Relaxed structures: Ti3Si5Ge

A uniaxial stress strained Ti3Si5Ge along [100]. Positive strain is tensile. Indices refer to the conventional cell of the ordered crystal (C2). On the hexagonal axes of the simpler crystal in which Ge and Si aren't told apart, [100] is of the type <11-20>. The atoms and the rest of the lattice relaxed, so that the only stress is the imposed one.

Ti3Si5Ge (C2), -0.75% uniaxial strain along [100], relaxed in r2SCAN:
{"group": "C2", "cell": {"a": 4.705, "b": 8.228, "c": 6.602, "beta": 90.02}, "sites": [["Ge", "2a", 0, 0.8356, 0], ["Si", "2a", 0, 0.161, 0], ["Si", "4c", 0.2417, 0.0808, 0.6674], ["Si", "4c", 0.2473, 0.9217, 0.338], ["Ti", "2a", 0, 0.4994, 0], ["Ti", "4c", 0.2491, 0.2496, 0.3356]]}

Ti3Si5Ge (C2), -0.75% uniaxial strain along [100], relaxed in PBEsol:
{"group": "C2", "cell": {"a": 4.682, "b": 8.185, "c": 6.582, "beta": 90.02}, "sites": [["Ge", "2a", 0, 0.8347, 0], ["Si", "2a", 0, 0.1622, 0], ["Si", "4c", 0.2432, 0.0815, 0.6675], ["Si", "4c", 0.2487, 0.9209, 0.3377], ["Ti", "2a", 0, 0.4994, 0], ["Ti", "4c", 0.2492, 0.2495, 0.3355]]}

Ti3Si5Ge (C2), -0.75% uniaxial strain along [100], relaxed in HSE06:
{"group": "C2", "cell": {"a": 4.697, "b": 8.208, "c": 6.578, "beta": 90.04}, "sites": [["Ge", "2a", 0, 0.8356, 0], ["Si", "2a", 0, 0.1614, 0], ["Si", "4c", 0.2419, 0.0809, 0.6676], ["Si", "4c", 0.2472, 0.9214, 0.3376], ["Ti", "2a", 0, 0.4995, 0], ["Ti", "4c", 0.2489, 0.2495, 0.3357]]}

Ti3Si5Ge (C2), -1.5% uniaxial strain along [100], relaxed in r2SCAN:
{"group": "C2", "cell": {"a": 4.67, "b": 8.237, "c": 6.607, "beta": 90.02}, "sites": [["Ge", "2a", 0, 0.8354, 0], ["Si", "2a", 0, 0.1611, 0], ["Si", "4c", 0.2419, 0.0806, 0.6674], ["Si", "4c", 0.2476, 0.9218, 0.3381], ["Ti", "2a", 0, 0.4995, 0], ["Ti", "4c", 0.2492, 0.2496, 0.336]]}

Ti3Si5Ge (C2), -1.5% uniaxial strain along [100], relaxed in PBEsol:
{"group": "C2", "cell": {"a": 4.646, "b": 8.195, "c": 6.587, "beta": 90.02}, "sites": [["Ge", "2a", 0, 0.8346, 0], ["Si", "2a", 0, 0.1622, 0], ["Si", "4c", 0.2434, 0.0813, 0.6675], ["Si", "4c", 0.2488, 0.921, 0.3378], ["Ti", "2a", 0, 0.4994, 0], ["Ti", "4c", 0.2493, 0.2495, 0.3359]]}

Ti3Si5Ge (C2), -1.5% uniaxial strain along [100], relaxed in HSE06:
{"group": "C2", "cell": {"a": 4.661, "b": 8.216, "c": 6.584, "beta": 90.04}, "sites": [["Ge", "2a", 0, 0.8355, 0], ["Si", "2a", 0, 0.1613, 0], ["Si", "4c", 0.2422, 0.0809, 0.6676], ["Si", "4c", 0.2474, 0.9215, 0.3377], ["Ti", "2a", 0, 0.4995, 0], ["Ti", "4c", 0.2491, 0.2495, 0.3361]]}

Ti3Si5Ge (C2), -2.25% uniaxial strain along [100], relaxed in r2SCAN:
{"group": "C2", "cell": {"a": 4.634, "b": 8.247, "c": 6.612, "beta": 90.02}, "sites": [["Ge", "2a", 0, 0.8352, 0], ["Si", "2a", 0, 0.1611, 0], ["Si", "4c", 0.2422, 0.0805, 0.6674], ["Si", "4c", 0.2478, 0.922, 0.3381], ["Ti", "2a", 0, 0.4995, 0], ["Ti", "4c", 0.2494, 0.2496, 0.3364]]}

Ti3Si5Ge (C2), -2.25% uniaxial strain along [100], relaxed in PBEsol:
{"group": "C2", "cell": {"a": 4.611, "b": 8.207, "c": 6.592, "beta": 90.02}, "sites": [["Ge", "2a", 0, 0.8344, 0], ["Si", "2a", 0, 0.1622, 0], ["Si", "4c", 0.2435, 0.0812, 0.6675], ["Si", "4c", 0.2489, 0.9212, 0.3378], ["Ti", "2a", 0, 0.4994, 0], ["Ti", "4c", 0.2494, 0.2496, 0.3362]]}

Ti3Si5Ge (C2), -2.25% uniaxial strain along [100], relaxed in HSE06:
{"group": "C2", "cell": {"a": 4.626, "b": 8.226, "c": 6.59, "beta": 90.04}, "sites": [["Ge", "2a", 0, 0.8354, 0], ["Si", "2a", 0, 0.1613, 0], ["Si", "4c", 0.2425, 0.0808, 0.6676], ["Si", "4c", 0.2476, 0.9216, 0.3377], ["Ti", "2a", 0, 0.4996, 0], ["Ti", "4c", 0.2492, 0.2495, 0.3365]]}

Ti3Si5Ge (C2), -2.25% uniaxial strain along [100], other dimensions held, relaxed in r2SCAN:
{"group": "C2", "cell": {"a": 4.634, "b": 8.22, "c": 6.597, "beta": 90.01}, "sites": [["Ge", "2a", 0, 0.8352, 0], ["Si", "2a", 0, 0.1612, 0], ["Si", "4c", 0.2422, 0.0806, 0.6674], ["Si", "4c", 0.2478, 0.9219, 0.3381], ["Ti", "2a", 0, 0.4995, 0], ["Ti", "4c", 0.2493, 0.2496, 0.3362]]}

Ti3Si5Ge (C2), -2.25% uniaxial strain along [100], other dimensions held, relaxed in PBEsol:
{"group": "C2", "cell": {"a": 4.611, "b": 8.175, "c": 6.577, "beta": 90.02}, "sites": [["Ge", "2a", 0, 0.8345, 0], ["Si", "2a", 0, 0.1623, 0], ["Si", "4c", 0.2435, 0.0813, 0.6675], ["Si", "4c", 0.2489, 0.9211, 0.3378], ["Ti", "2a", 0, 0.4994, 0], ["Ti", "4c", 0.2494, 0.2495, 0.3361]]}

Ti3Si5Ge (C2), -2.25% uniaxial strain along [100], other dimensions held, relaxed in HSE06:
{"group": "C2", "cell": {"a": 4.626, "b": 8.201, "c": 6.572, "beta": 90.03}, "sites": [["Ge", "2a", 0, 0.8354, 0], ["Si", "2a", 0, 0.1614, 0], ["Si", "4c", 0.2425, 0.0808, 0.6676], ["Si", "4c", 0.2476, 0.9215, 0.3376], ["Ti", "2a", 0, 0.4996, 0], ["Ti", "4c", 0.2492, 0.2495, 0.3363]]}
